Relaxed structures: P21/m V2O5(001) on P-3m1 Pd3P2S8(0001)

2 cells of V2O5(001) on 1 of Pd3P2S8(0001), with [1-10] along [11-20]; the film is strained by −3.3% and −4.9% in the plane and +6.4% along its normal. The learned potential PET-MAD placed the film on the substrate, for up to three pairs of terminations. DFT then relaxed up to 6 Å on each side of the interface, with the rest of the substrate held and the rest of the film rigid, and the same atoms of each slab alone.

The interface (60 O, 6 P, 9 Pd, 24 S and 24 V atoms), relaxed in r2SCAN+rVV10:
123
Lattice="6.8632 0 0 -3.4316 5.9437 0 0 0 60.48" pbc="T T F"
S 3.428 1.979 7.05
P 3.432 1.985 8.948
S 1.843 1.07 10.015
S 5.018 1.069 10.018
S 3.434 3.817 10.015
Pd 3.429 0 11.371
Pd -1.714 2.975 11.374
Pd 1.711 2.977 11.369
S 0.001 2.13 12.723
S -1.588 4.881 12.727
S 1.585 4.881 12.722
P 0 3.963 13.785
S 3.432 1.981 14.309
S 0 3.963 15.691
P 3.432 1.981 16.215
S 1.845 1.066 17.269
S 5.018 1.066 17.269
S 3.432 3.813 17.269
Pd 3.432 0 18.63
Pd -1.716 2.972 18.63
Pd 1.716 2.972 18.63
S 0 2.131 19.992
S -1.586 4.878 19.992
S 1.586 4.878 19.992
P 0 3.963 21.046
S 3.432 1.981 21.57
S 0 3.963 22.952
P 3.432 1.981 23.476
S 1.842 1.063 24.53
S 5.02 1.063 24.531
S 3.431 3.816 24.531
Pd -1.713 2.973 25.891
Pd 1.711 2.973 25.889
Pd -0.001 5.938 25.889
S 1.585 4.876 27.249
S 0 2.131 27.251
S -1.585 4.876 27.253
P 0.003 3.962 28.327
S 0.018 3.967 30.216
O 5.355 1.064 31.12
O 3.614 4.078 31.12
V 4.989 0.88 32.626
O 1.661 2.905 32.58
V 3.271 3.855 32.626
O -0.075 5.913 32.581
O 4.127 2.367 33.255
O 2.386 5.324 33.276
O -0.384 1.736 33.561
O -2.11 4.724 33.561
V 0.946 2.513 34.071
V -0.774 5.491 34.072
O 2.05 1.174 34.625
O 0.331 4.143 34.604
O 4.39 0.541 34.975
O 2.678 3.508 34.975
V 3.785 2.168 35.532
V 2.073 5.142 35.518
O 5.116 2.938 36.047
O 3.4 5.91 36.043
O 0.608 2.332 36.331
O -1.108 5.303 36.331
V 1.442 0.856 36.974
O 3.071 1.751 37.008
V -0.274 3.828 36.974
O 1.353 4.722 36.994
O 1.135 0.71 38.499
O 5.28 0.968 38.506
O -0.581 3.681 38.499
O 3.564 3.939 38.506
O 1.673 2.942 40.021
O -0.042 5.914 40.021
V 5 0.86 40.052
V 3.284 3.832 40.052
O 4.131 2.378 40.708
O 2.415 5.35 40.708
O -0.385 1.825 40.907
O -2.101 4.797 40.907
V 0.952 2.5 41.503
V -0.763 5.472 41.503
O 2.033 1.146 42.058
O 0.317 4.118 42.058
O 4.411 0.554 42.392
O 2.695 3.525 42.392
V 3.774 2.172 42.949
V 2.058 5.144 42.949
O 5.113 2.846 43.543
O 3.397 5.818 43.543
O 0.6 2.293 43.741
O -1.116 5.265 43.741
V 1.443 0.835 44.398
O 3.055 1.729 44.429
V -0.273 3.807 44.398
O 1.339 4.7 44.429
O 1.165 0.727 45.945
O -0.551 3.699 45.945
O 5.311 0.985 45.952
O 3.595 3.957 45.952
V 5.051 0.871 47.487
O 1.704 2.959 47.467
V 3.336 3.842 47.487
O -0.012 5.931 47.467
O 4.166 2.374 48.105
O 2.45 5.346 48.105
O -0.34 1.775 48.432
O -2.056 4.747 48.432
V 0.99 2.545 48.941
V -0.725 5.516 48.941
O 2.081 1.19 49.51
O 0.366 4.162 49.51
O 4.423 0.554 49.889
O 2.708 3.526 49.889
V 3.781 2.163 50.47
V 2.065 5.135 50.47
O 5.123 2.944 50.939
O 3.408 5.916 50.939
O 0.631 2.335 51.265
O -1.084 5.307 51.265
V 1.442 0.832 51.894
V -0.274 3.804 51.894
O 3.094 1.764 51.955
O 1.378 4.736 51.955
O 1.062 0.618 53.387
O -0.654 3.59 53.387

The strained slab of P21/m V2O5(001) alone (60 O and 24 V atoms), relaxed in r2SCAN+rVV10:
84
Lattice="6.8632 0 0 -3.4316 5.9437 0 0 0 35.84" pbc="T T F"
O 5.38 1.106 6.825
O 3.664 4.078 6.825
V 4.997 0.887 8.319
O 1.652 2.927 8.251
V 3.281 3.859 8.319
O -0.064 5.898 8.251
O 4.116 2.364 8.96
O 2.4 5.335 8.96
O -0.386 1.749 9.261
O -2.102 4.721 9.261
V 0.953 2.526 9.745
V -0.763 5.497 9.745
O 2.05 1.177 10.299
O 0.334 4.149 10.299
O 4.389 0.539 10.664
O 2.673 3.511 10.664
V 3.783 2.169 11.217
V 2.067 5.141 11.217
O 5.112 2.939 11.74
O 3.396 5.911 11.74
O 0.603 2.337 12.037
O -1.113 5.308 12.037
V 1.43 0.863 12.675
O 3.065 1.752 12.692
V -0.286 3.835 12.675
O 1.349 4.724 12.692
O 1.121 0.721 14.202
O 5.266 0.979 14.209
O -0.595 3.692 14.202
O 3.551 3.95 14.209
O 1.66 2.953 15.723
O -0.056 5.925 15.723
V 4.986 0.871 15.754
V 3.27 3.843 15.754
O 4.117 2.389 16.411
O 2.402 5.361 16.411
O -0.399 1.836 16.61
O -2.115 4.808 16.61
V 0.939 2.511 17.205
V -0.777 5.483 17.205
O 2.02 1.157 17.76
O 0.304 4.129 17.76
O 4.398 0.565 18.094
O 2.682 3.536 18.094
V 3.76 2.183 18.651
V 2.045 5.155 18.651
O 5.099 2.857 19.246
O 3.384 5.829 19.246
O 0.586 2.304 19.444
O -1.13 5.276 19.444
V 1.429 0.846 20.101
O 3.041 1.74 20.132
V -0.286 3.818 20.101
O 1.326 4.712 20.132
O 1.152 0.738 21.648
O -0.564 3.71 21.648
O 5.297 0.996 21.654
O 3.581 3.968 21.654
V 5.038 0.882 23.19
O 1.69 2.971 23.169
V 3.322 3.853 23.19
O -0.025 5.942 23.169
O 4.152 2.385 23.808
O 2.436 5.357 23.808
O -0.354 1.786 24.135
O -2.069 4.758 24.135
V 0.977 2.556 24.643
V -0.739 5.527 24.643
O 2.068 1.201 25.212
O 0.352 4.173 25.212
O 4.41 0.565 25.592
O 2.694 3.537 25.592
V 3.768 2.174 26.173
V 2.052 5.146 26.173
O 5.11 2.955 26.642
O 3.394 5.927 26.642
O 0.618 2.346 26.967
O -1.098 5.318 26.967
V 1.429 0.843 27.597
V -0.287 3.815 27.597
O 3.081 1.775 27.657
O 1.365 4.747 27.657
O 1.048 0.629 29.09
O -0.667 3.601 29.09
